Relaxed structures from a DFT study of the reaction SiH2Cl2(g) → SiHCl2* + H* (dissociative adsorption) at neighbouring atoms of two dimers in one row (bare Ge and bare Ge) on clean Si(001)-2×1

They can include metastable forms and reference structures, such as a clean host or a free molecule. Learned potentials proposed many of the starting structures, and made any amorphous part.

A slab (Cl2Ge2H34Si111), relaxed in r2SCAN+rVV10 with the first 64 atoms held:
149
Lattice="15.3748 0 0 0 15.3748 0 0 0 27.5" pbc="T T F"
H 1.922 0.789 6
H 5.766 0.789 6
H 9.609 0.789 6
H 13.453 0.789 6
H 1.922 3.055 6
H 5.766 3.055 6
H 9.609 3.055 6
H 13.453 3.055 6
H 1.922 4.633 6
H 5.766 4.633 6
H 9.609 4.633 6
H 13.453 4.633 6
H 1.922 6.899 6
H 5.766 6.899 6
H 9.609 6.899 6
H 13.453 6.899 6
H 1.922 8.476 6
H 5.766 8.476 6
H 9.609 8.476 6
H 13.453 8.476 6
H 1.922 10.742 6
H 5.766 10.742 6
H 9.609 10.742 6
H 13.453 10.742 6
H 1.922 12.32 6
H 5.766 12.32 6
H 9.609 12.32 6
H 13.453 12.32 6
H 1.922 14.586 6
H 5.766 14.586 6
H 9.609 14.586 6
H 13.453 14.586 6
Si 1.922 1.922 6.968
Si 5.766 1.922 6.968
Si 9.609 1.922 6.968
Si 13.453 1.922 6.968
Si 1.922 5.766 6.968
Si 5.766 5.766 6.968
Si 9.609 5.766 6.968
Si 13.453 5.766 6.968
Si 1.922 9.609 6.968
Si 5.766 9.609 6.968
Si 9.609 9.609 6.968
Si 13.453 9.609 6.968
Si 1.922 13.453 6.968
Si 5.766 13.453 6.968
Si 9.609 13.453 6.968
Si 13.453 13.453 6.968
Si 0 1.922 8.327
Si 3.844 1.922 8.327
Si 7.687 1.922 8.327
Si 11.531 1.922 8.327
Si 0 5.766 8.327
Si 3.844 5.766 8.327
Si 7.687 5.766 8.327
Si 11.531 5.766 8.327
Si 0 9.609 8.327
Si 3.844 9.609 8.327
Si 7.687 9.609 8.327
Si 11.531 9.609 8.327
Si 0 13.453 8.327
Si 3.844 13.453 8.327
Si 7.687 13.453 8.327
Si 11.531 13.453 8.327
Si 3.9 0.002 9.678
Si 7.67 0.002 9.683
Si 11.587 0 9.687
Si 15.349 0 9.685
Si 3.86 3.843 9.687
Si 7.625 3.845 9.683
Si 11.544 3.844 9.687
Si 15.31 3.844 9.679
Si 3.903 7.685 9.68
Si 7.671 7.685 9.684
Si 11.588 7.687 9.688
Si 15.352 7.688 9.687
Si 3.861 11.531 9.686
Si 7.641 11.53 9.684
Si 11.561 11.531 9.68
Si 15.315 11.531 9.68
Si 1.946 0.001 10.936
Si 1.889 3.843 10.939
Si 9.575 3.845 10.948
Si 1.949 7.689 10.94
Si 1.892 11.53 10.942
Si 9.6 11.53 10.942
Si 9.63 0.004 10.95
Si 9.63 7.682 10.954
Si 5.788 0.008 11.13
Si 5.739 3.841 11.144
Si 13.425 3.843 11.138
Si 5.792 7.677 11.134
Si 13.476 7.693 11.149
Si 5.749 11.531 11.131
Si 13.437 11.532 11.141
Si 13.475 15.37 11.148
Si 1.921 1.921 12.265
Si 9.607 1.927 12.279
Si 1.921 5.766 12.263
Si 9.611 5.761 12.287
Si 1.925 9.608 12.272
Si 9.678 9.61 12.268
Si 1.92 13.457 12.262
Si 9.673 13.451 12.267
Si 13.455 1.924 12.547
Si 13.454 5.761 12.547
Si 5.745 9.606 12.53
Si 5.743 13.457 12.528
Si 5.767 1.918 12.555
Si 5.766 5.762 12.557
Si 13.444 9.616 12.557
Si 13.442 13.449 12.559
Si 7.789 9.602 13.744
Si 3.736 1.812 13.801
Si 11.431 1.829 13.806
Si 0.106 2.027 13.801
Si 7.791 2.04 13.821
Si 7.79 5.609 13.816
Si 0.106 5.656 13.799
Si 3.735 5.869 13.8
Si 11.44 5.873 13.819
Si 3.737 9.498 13.81
Si 11.429 9.616 13.83
Si 0.103 9.72 13.799
Si 0.104 13.342 13.797
Si 11.423 13.445 13.827
Si 7.782 13.487 13.754
Si 3.728 13.563 13.796
Si 8.761 0.061 14.536
Si 2.855 3.84 14.537
Si 10.538 3.851 14.547
Si 0.982 7.689 14.53
Si 2.865 11.53 14.545
Si 0.986 15.37 14.533
Ge 8.753 7.623 14.627
Ge 8.85 11.545 14.633
Si 11.136 11.533 15.239
Si 10.965 15.346 15.213
Si 3.212 0 15.259
Si 0.631 3.842 15.257
Si 8.31 3.83 15.286
Si 3.206 7.679 15.257
Si 11.041 7.728 15.257
Si 0.637 11.531 15.259
H 7.99 11.489 16.959
Cl 5.544 12.98 17.022
Cl 5.793 9.647 17.069
Si 6.673 11.396 17.64
H 6.796 11.427 19.106

A slab (Cl2Ge2H34Si111), relaxed in r2SCAN+rVV10 with the first 64 atoms held:
149
Lattice="15.3748 0 0 0 15.3748 0 0 0 27.5" pbc="T T F"
H 1.922 0.789 6
H 5.766 0.789 6
H 9.609 0.789 6
H 13.453 0.789 6
H 1.922 3.055 6
H 5.766 3.055 6
H 9.609 3.055 6
H 13.453 3.055 6
H 1.922 4.633 6
H 5.766 4.633 6
H 9.609 4.633 6
H 13.453 4.633 6
H 1.922 6.899 6
H 5.766 6.899 6
H 9.609 6.899 6
H 13.453 6.899 6
H 1.922 8.476 6
H 5.766 8.476 6
H 9.609 8.476 6
H 13.453 8.476 6
H 1.922 10.742 6
H 5.766 10.742 6
H 9.609 10.742 6
H 13.453 10.742 6
H 1.922 12.32 6
H 5.766 12.32 6
H 9.609 12.32 6
H 13.453 12.32 6
H 1.922 14.586 6
H 5.766 14.586 6
H 9.609 14.586 6
H 13.453 14.586 6
Si 1.922 1.922 6.968
Si 5.766 1.922 6.968
Si 9.609 1.922 6.968
Si 13.453 1.922 6.968
Si 1.922 5.766 6.968
Si 5.766 5.766 6.968
Si 9.609 5.766 6.968
Si 13.453 5.766 6.968
Si 1.922 9.609 6.968
Si 5.766 9.609 6.968
Si 9.609 9.609 6.968
Si 13.453 9.609 6.968
Si 1.922 13.453 6.968
Si 5.766 13.453 6.968
Si 9.609 13.453 6.968
Si 13.453 13.453 6.968
Si 0 1.922 8.327
Si 3.844 1.922 8.327
Si 7.687 1.922 8.327
Si 11.531 1.922 8.327
Si 0 5.766 8.327
Si 3.844 5.766 8.327
Si 7.687 5.766 8.327
Si 11.531 5.766 8.327
Si 0 9.609 8.327
Si 3.844 9.609 8.327
Si 7.687 9.609 8.327
Si 11.531 9.609 8.327
Si 0 13.453 8.327
Si 3.844 13.453 8.327
Si 7.687 13.453 8.327
Si 11.531 13.453 8.327
Si 3.907 0.001 9.681
Si 7.672 -0.001 9.688
Si 11.592 -0.001 9.684
Si 15.359 0 9.683
Si 3.859 3.843 9.685
Si 7.625 3.844 9.685
Si 11.546 3.843 9.684
Si 15.309 3.844 9.68
Si 3.909 7.686 9.681
Si 7.674 7.689 9.689
Si 11.592 7.689 9.684
Si 15.359 7.687 9.683
Si 3.86 11.532 9.684
Si 7.625 11.53 9.684
Si 11.548 11.531 9.684
Si 15.312 11.531 9.679
Si 1.953 0 10.939
Si 1.889 3.843 10.938
Si 9.581 3.844 10.945
Si 1.954 7.686 10.938
Si 1.891 11.532 10.939
Si 9.582 11.527 10.942
Si 9.641 7.693 10.953
Si 9.64 15.368 10.95
Si 5.791 0.004 11.141
Si 13.483 0.002 11.136
Si 5.735 3.841 11.141
Si 13.423 3.845 11.139
Si 5.793 7.685 11.141
Si 13.483 7.686 11.137
Si 5.735 11.534 11.141
Si 13.427 11.53 11.135
Si 1.917 1.922 12.266
Si 9.607 1.92 12.272
Si 1.919 5.765 12.265
Si 9.612 5.765 12.274
Si 1.919 9.608 12.264
Si 9.609 9.619 12.284
Si 9.604 13.441 12.277
Si 1.921 13.453 12.266
Si 13.451 1.922 12.544
Si 13.447 5.766 12.546
Si 5.761 9.609 12.544
Si 13.453 9.609 12.54
Si 5.762 13.459 12.548
Si 13.458 13.453 12.538
Si 5.763 1.922 12.555
Si 5.763 5.761 12.55
Si 3.73 1.813 13.804
Si 11.427 1.819 13.8
Si 0.1 2.03 13.8
Si 7.792 2.033 13.811
Si 7.798 5.631 13.781
Si 0.101 5.657 13.798
Si 3.734 5.867 13.8
Si 11.429 5.892 13.813
Si 3.734 9.499 13.797
Si 11.441 9.492 13.811
Si 0.103 9.715 13.798
Si 7.786 9.744 13.784
Si 0.105 13.343 13.799
Si 7.783 13.365 13.805
Si 11.438 13.55 13.796
Si 3.734 13.562 13.803
Si 0.978 0 14.537
Si 8.686 0.007 14.522
Si 2.839 3.842 14.537
Si 10.552 3.856 14.531
Si 0.982 7.685 14.537
Si 2.851 11.529 14.533
Si 10.58 11.522 14.544
Ge 8.622 7.692 14.664
Si 10.909 15.37 15.25
Si 3.201 0 15.261
Si 0.613 3.844 15.264
Si 8.33 3.846 15.254
Si 3.21 7.683 15.252
Si 10.976 7.694 15.328
Si 0.628 11.528 15.257
Ge 8.288 11.544 15.376
H 5.628 9.817 16.367
Cl 7.228 7.558 17.186
Si 6.185 9.302 17.629
H 7.124 10.21 18.3
Cl 4.678 8.831 18.908

A slab (Cl2Ge2H34Si111), relaxed in r2SCAN+rVV10 with the first 64 atoms held:
149
Lattice="15.3748 0 0 0 15.3748 0 0 0 27.5" pbc="T T F"
H 1.922 0.789 6
H 5.766 0.789 6
H 9.609 0.789 6
H 13.453 0.789 6
H 1.922 3.055 6
H 5.766 3.055 6
H 9.609 3.055 6
H 13.453 3.055 6
H 1.922 4.633 6
H 5.766 4.633 6
H 9.609 4.633 6
H 13.453 4.633 6
H 1.922 6.899 6
H 5.766 6.899 6
H 9.609 6.899 6
H 13.453 6.899 6
H 1.922 8.476 6
H 5.766 8.476 6
H 9.609 8.476 6
H 13.453 8.476 6
H 1.922 10.742 6
H 5.766 10.742 6
H 9.609 10.742 6
H 13.453 10.742 6
H 1.922 12.32 6
H 5.766 12.32 6
H 9.609 12.32 6
H 13.453 12.32 6
H 1.922 14.586 6
H 5.766 14.586 6
H 9.609 14.586 6
H 13.453 14.586 6
Si 1.922 1.922 6.968
Si 5.766 1.922 6.968
Si 9.609 1.922 6.968
Si 13.453 1.922 6.968
Si 1.922 5.766 6.968
Si 5.766 5.766 6.968
Si 9.609 5.766 6.968
Si 13.453 5.766 6.968
Si 1.922 9.609 6.968
Si 5.766 9.609 6.968
Si 9.609 9.609 6.968
Si 13.453 9.609 6.968
Si 1.922 13.453 6.968
Si 5.766 13.453 6.968
Si 9.609 13.453 6.968
Si 13.453 13.453 6.968
Si 0 1.922 8.327
Si 3.844 1.922 8.327
Si 7.687 1.922 8.327
Si 11.531 1.922 8.327
Si 0 5.766 8.327
Si 3.844 5.766 8.327
Si 7.687 5.766 8.327
Si 11.531 5.766 8.327
Si 0 9.609 8.327
Si 3.844 9.609 8.327
Si 7.687 9.609 8.327
Si 11.531 9.609 8.327
Si 0 13.453 8.327
Si 3.844 13.453 8.327
Si 7.687 13.453 8.327
Si 11.531 13.453 8.327
Si 3.905 0.001 9.678
Si 11.591 -0.001 9.686
Si 15.357 0.001 9.685
Si 3.857 3.843 9.683
Si 7.624 3.845 9.683
Si 11.547 3.843 9.686
Si 15.31 3.843 9.682
Si 3.908 7.687 9.68
Si 7.675 7.69 9.688
Si 11.593 7.688 9.686
Si 15.359 7.687 9.685
Si 3.86 11.531 9.682
Si 7.626 11.53 9.683
Si 11.552 11.532 9.683
Si 15.312 11.531 9.68
Si 7.673 15.373 9.687
Si 1.953 0.001 10.938
Si 1.889 3.844 10.941
Si 9.579 3.847 10.944
Si 1.954 7.687 10.939
Si 1.891 11.53 10.938
Si 9.586 11.531 10.938
Si 9.642 7.697 10.954
Si 9.639 15.368 10.954
Si 5.79 0.002 11.134
Si 13.481 0.001 11.142
Si 5.733 3.844 11.137
Si 13.425 3.841 11.142
Si 5.793 7.687 11.138
Si 13.483 7.684 11.141
Si 5.735 11.532 11.137
Si 13.429 11.53 11.138
Si 1.921 1.922 12.268
Si 9.604 1.923 12.271
Si 1.92 5.767 12.268
Si 9.605 5.768 12.274
Si 1.923 9.609 12.267
Si 9.611 9.627 12.28
Si 9.6 13.439 12.28
Si 1.92 13.452 12.263
Si 5.761 1.922 12.543
Si 5.76 5.764 12.545
Si 5.761 9.609 12.541
Si 13.456 9.609 12.543
Si 5.758 13.457 12.539
Si 13.457 13.452 12.546
Si 13.451 1.921 12.554
Si 13.45 5.76 12.55
Si 3.739 1.815 13.801
Si 11.419 1.817 13.806
Si 0.107 2.027 13.806
Si 7.782 2.032 13.802
Si 7.789 5.631 13.783
Si 0.105 5.656 13.805
Si 3.737 5.876 13.803
Si 11.425 5.874 13.807
Si 3.739 9.501 13.801
Si 11.442 9.491 13.814
Si 0.108 9.715 13.8
Si 7.789 9.742 13.774
Si 0.109 13.345 13.802
Si 7.772 13.355 13.801
Si 11.431 13.537 13.801
Si 3.736 13.562 13.797
Si 0.998 -0.001 14.536
Si 8.657 0.002 14.521
Si 2.858 3.845 14.535
Si 10.524 3.848 14.531
Si 0.991 7.685 14.537
Si 2.853 11.531 14.531
Si 10.563 11.513 14.553
Ge 8.616 7.691 14.668
Si 10.879 15.363 15.239
Si 3.223 -0.001 15.262
Si 0.637 3.842 15.263
Si 8.3 3.841 15.257
Si 3.217 7.689 15.265
Si 10.977 7.678 15.311
Si 0.629 11.53 15.263
Ge 8.259 11.538 15.381
Cl 7.346 7.851 17.151
H 9.683 9.524 17.424
Si 8.603 9.052 18.301
H 7.752 10.108 18.869
Cl 9.379 7.909 19.79

A slab (Cl2Ge2H36Si111), relaxed in r2SCAN+rVV10 with the first 64 atoms held:
151
Lattice="15.3748 0 0 0 15.3748 0 0 0 27.5" pbc="T T F"
H 1.922 0.789 6
H 5.766 0.789 6
H 9.609 0.789 6
H 13.453 0.789 6
H 1.922 3.055 6
H 5.766 3.055 6
H 9.609 3.055 6
H 13.453 3.055 6
H 1.922 4.633 6
H 5.766 4.633 6
H 9.609 4.633 6
H 13.453 4.633 6
H 1.922 6.899 6
H 5.766 6.899 6
H 9.609 6.899 6
H 13.453 6.899 6
H 1.922 8.476 6
H 5.766 8.476 6
H 9.609 8.476 6
H 13.453 8.476 6
H 1.922 10.742 6
H 5.766 10.742 6
H 9.609 10.742 6
H 13.453 10.742 6
H 1.922 12.32 6
H 5.766 12.32 6
H 9.609 12.32 6
H 13.453 12.32 6
H 1.922 14.586 6
H 5.766 14.586 6
H 9.609 14.586 6
H 13.453 14.586 6
Si 1.922 1.922 6.968
Si 5.766 1.922 6.968
Si 9.609 1.922 6.968
Si 13.453 1.922 6.968
Si 1.922 5.766 6.968
Si 5.766 5.766 6.968
Si 9.609 5.766 6.968
Si 13.453 5.766 6.968
Si 1.922 9.609 6.968
Si 5.766 9.609 6.968
Si 9.609 9.609 6.968
Si 13.453 9.609 6.968
Si 1.922 13.453 6.968
Si 5.766 13.453 6.968
Si 9.609 13.453 6.968
Si 13.453 13.453 6.968
Si 0 1.922 8.327
Si 3.844 1.922 8.327
Si 7.687 1.922 8.327
Si 11.531 1.922 8.327
Si 0 5.766 8.327
Si 3.844 5.766 8.327
Si 7.687 5.766 8.327
Si 11.531 5.766 8.327
Si 0 9.609 8.327
Si 3.844 9.609 8.327
Si 7.687 9.609 8.327
Si 11.531 9.609 8.327
Si 0 13.453 8.327
Si 3.844 13.453 8.327
Si 7.687 13.453 8.327
Si 11.531 13.453 8.327
Si 3.902 0.003 9.677
Si 7.674 0.002 9.687
Si 11.591 0 9.686
Si 15.354 0.001 9.686
Si 3.864 3.843 9.686
Si 7.631 3.845 9.689
Si 11.546 3.841 9.686
Si 15.315 3.841 9.678
Si 3.903 7.686 9.68
Si 7.663 7.688 9.683
Si 11.583 7.689 9.685
Si 15.354 7.687 9.684
Si 3.861 11.531 9.684
Si 7.637 11.529 9.685
Si 11.555 11.531 9.682
Si 15.315 11.532 9.679
Si 1.95 -0.001 10.939
Si 1.893 3.842 10.938
Si 1.948 7.684 10.938
Si 9.624 7.696 10.946
Si 1.892 11.53 10.94
Si 9.595 11.519 10.947
Si 9.586 3.847 10.958
Si 9.638 15.373 10.954
Si 5.787 0.012 11.129
Si 5.741 3.847 11.146
Si 13.429 3.834 11.133
Si 5.785 7.681 11.138
Si 13.474 7.689 11.137
Si 5.743 11.53 11.134
Si 13.433 11.537 11.137
Si 13.478 15.372 11.146
Si 1.92 1.921 12.265
Si 9.611 1.921 12.29
Si 1.92 5.763 12.266
Si 9.577 5.777 12.265
Si 1.92 9.606 12.262
Si 9.61 9.606 12.277
Si 9.646 13.443 12.258
Si 1.922 13.453 12.267
Si 13.466 5.756 12.531
Si 5.752 9.609 12.538
Si 13.459 9.613 12.54
Si 5.742 13.464 12.523
Si 5.764 1.923 12.554
Si 13.454 1.921 12.555
Si 5.77 5.764 12.559
Si 13.449 13.454 12.557
Si 7.786 13.456 13.729
Si 3.732 1.815 13.802
Si 11.433 1.806 13.828
Si 0.11 2.027 13.804
Si 7.785 2.042 13.825
Si 0.107 5.652 13.803
Si 7.807 5.687 13.797
Si 11.428 5.799 13.756
Si 3.735 5.877 13.8
Si 3.731 9.503 13.794
Si 7.79 9.603 13.756
Si 11.423 9.604 13.776
Si 0.108 9.719 13.799
Si 0.108 13.343 13.802
Si 11.412 13.513 13.801
Si 3.734 13.565 13.803
Si 8.722 0.047 14.543
Si 2.849 3.848 14.534
Si 10.501 3.811 14.547
Si 0.987 7.687 14.531
Si 2.862 11.532 14.54
Si 0.995 15.371 14.537
Ge 8.363 7.662 15.029
Si 10.808 7.692 15.014
Ge 8.441 11.542 15.007
Si 10.884 11.55 14.99
Si 8.288 3.865 15.249
Si 3.22 0.002 15.268
Si 0.627 3.84 15.268
Si 3.211 7.692 15.258
Si 0.633 11.53 15.263
Si 10.933 15.347 15.252
H 11.378 7.664 16.391
H 11.389 11.534 16.394
H 7.819 7.678 16.462
Cl 5.494 10.927 16.963
Si 7.449 11.568 17.149
H 7.404 12.892 17.804
Cl 8.444 10.282 18.398

A slab (Cl2Ge2H34Si111), relaxed in r2SCAN+rVV10 with the first 64 atoms held:
149
Lattice="15.3748 0 0 0 15.3748 0 0 0 27.5" pbc="T T F"
H 1.922 0.789 6
H 5.766 0.789 6
H 9.609 0.789 6
H 13.453 0.789 6
H 1.922 3.055 6
H 5.766 3.055 6
H 9.609 3.055 6
H 13.453 3.055 6
H 1.922 4.633 6
H 5.766 4.633 6
H 9.609 4.633 6
H 13.453 4.633 6
H 1.922 6.899 6
H 5.766 6.899 6
H 9.609 6.899 6
H 13.453 6.899 6
H 1.922 8.476 6
H 5.766 8.476 6
H 9.609 8.476 6
H 13.453 8.476 6
H 1.922 10.742 6
H 5.766 10.742 6
H 9.609 10.742 6
H 13.453 10.742 6
H 1.922 12.32 6
H 5.766 12.32 6
H 9.609 12.32 6
H 13.453 12.32 6
H 1.922 14.586 6
H 5.766 14.586 6
H 9.609 14.586 6
H 13.453 14.586 6
Si 1.922 1.922 6.968
Si 5.766 1.922 6.968
Si 9.609 1.922 6.968
Si 13.453 1.922 6.968
Si 1.922 5.766 6.968
Si 5.766 5.766 6.968
Si 9.609 5.766 6.968
Si 13.453 5.766 6.968
Si 1.922 9.609 6.968
Si 5.766 9.609 6.968
Si 9.609 9.609 6.968
Si 13.453 9.609 6.968
Si 1.922 13.453 6.968
Si 5.766 13.453 6.968
Si 9.609 13.453 6.968
Si 13.453 13.453 6.968
Si 0 1.922 8.327
Si 3.844 1.922 8.327
Si 7.687 1.922 8.327
Si 11.531 1.922 8.327
Si 0 5.766 8.327
Si 3.844 5.766 8.327
Si 7.687 5.766 8.327
Si 11.531 5.766 8.327
Si 0 9.609 8.327
Si 3.844 9.609 8.327
Si 7.687 9.609 8.327
Si 11.531 9.609 8.327
Si 0 13.453 8.327
Si 3.844 13.453 8.327
Si 7.687 13.453 8.327
Si 11.531 13.453 8.327
Si 3.899 0.003 9.676
Si 7.671 0.001 9.684
Si 11.589 0 9.686
Si 15.355 0.001 9.685
Si 3.862 3.843 9.685
Si 7.628 3.845 9.686
Si 11.546 3.842 9.686
Si 15.316 3.842 9.678
Si 3.903 7.686 9.679
Si 7.667 7.688 9.686
Si 11.582 7.689 9.687
Si 15.357 7.686 9.683
Si 3.862 11.532 9.683
Si 7.641 11.528 9.69
Si 11.555 11.53 9.684
Si 15.317 11.533 9.678
Si 1.949 0 10.94
Si 1.893 3.842 10.94
Si 1.95 7.684 10.939
Si 1.894 11.531 10.939
Si 9.583 3.845 10.954
Si 9.628 7.69 10.956
Si 9.6 11.513 10.959
Si 9.634 15.37 10.951
Si 5.784 0.013 11.126
Si 13.479 0.001 11.143
Si 5.737 3.846 11.142
Si 13.43 3.835 11.131
Si 5.784 7.681 11.137
Si 13.477 7.688 11.136
Si 5.743 11.531 11.133
Si 13.435 11.539 11.136
Si 1.922 1.921 12.268
Si 9.606 1.918 12.281
Si 1.924 5.763 12.267
Si 9.573 5.769 12.273
Si 1.922 9.606 12.262
Si 9.606 9.599 12.296
Si 9.642 13.441 12.263
Si 1.92 13.453 12.267
Si 13.473 5.757 12.529
Si 5.747 9.609 12.536
Si 13.473 9.613 12.535
Si 5.739 13.468 12.52
Si 5.761 1.924 12.551
Si 13.454 1.924 12.553
Si 5.767 5.762 12.556
Si 13.455 13.457 12.553
Si 7.778 13.462 13.729
Si 3.734 1.818 13.805
Si 11.428 1.819 13.814
Si 0.108 2.029 13.805
Si 7.782 2.044 13.818
Si 0.111 5.655 13.804
Si 7.798 5.678 13.796
Si 11.441 5.797 13.76
Si 3.738 5.876 13.804
Si 3.731 9.503 13.795
Si 7.775 9.603 13.762
Si 11.451 9.609 13.783
Si 0.114 9.723 13.802
Si 0.109 13.345 13.804
Si 11.424 13.534 13.796
Si 3.732 13.567 13.801
Si 0.993 -0.001 14.54
Si 8.719 0.052 14.537
Si 2.851 3.848 14.539
Si 10.493 3.821 14.541
Si 0.991 7.689 14.533
Si 2.86 11.534 14.538
Si 10.871 11.562 14.934
Ge 8.342 7.657 15.027
Si 10.788 7.692 14.964
Ge 8.436 11.545 15.002
Si 10.933 15.365 15.243
Si 3.218 0.003 15.267
Si 0.627 3.842 15.266
Si 8.277 3.862 15.253
Si 3.213 7.693 15.26
Si 0.634 11.534 15.269
H 7.815 7.668 16.465
Cl 5.506 10.941 16.975
Si 7.465 11.572 17.154
H 7.43 12.897 17.809
Cl 8.459 10.28 18.398
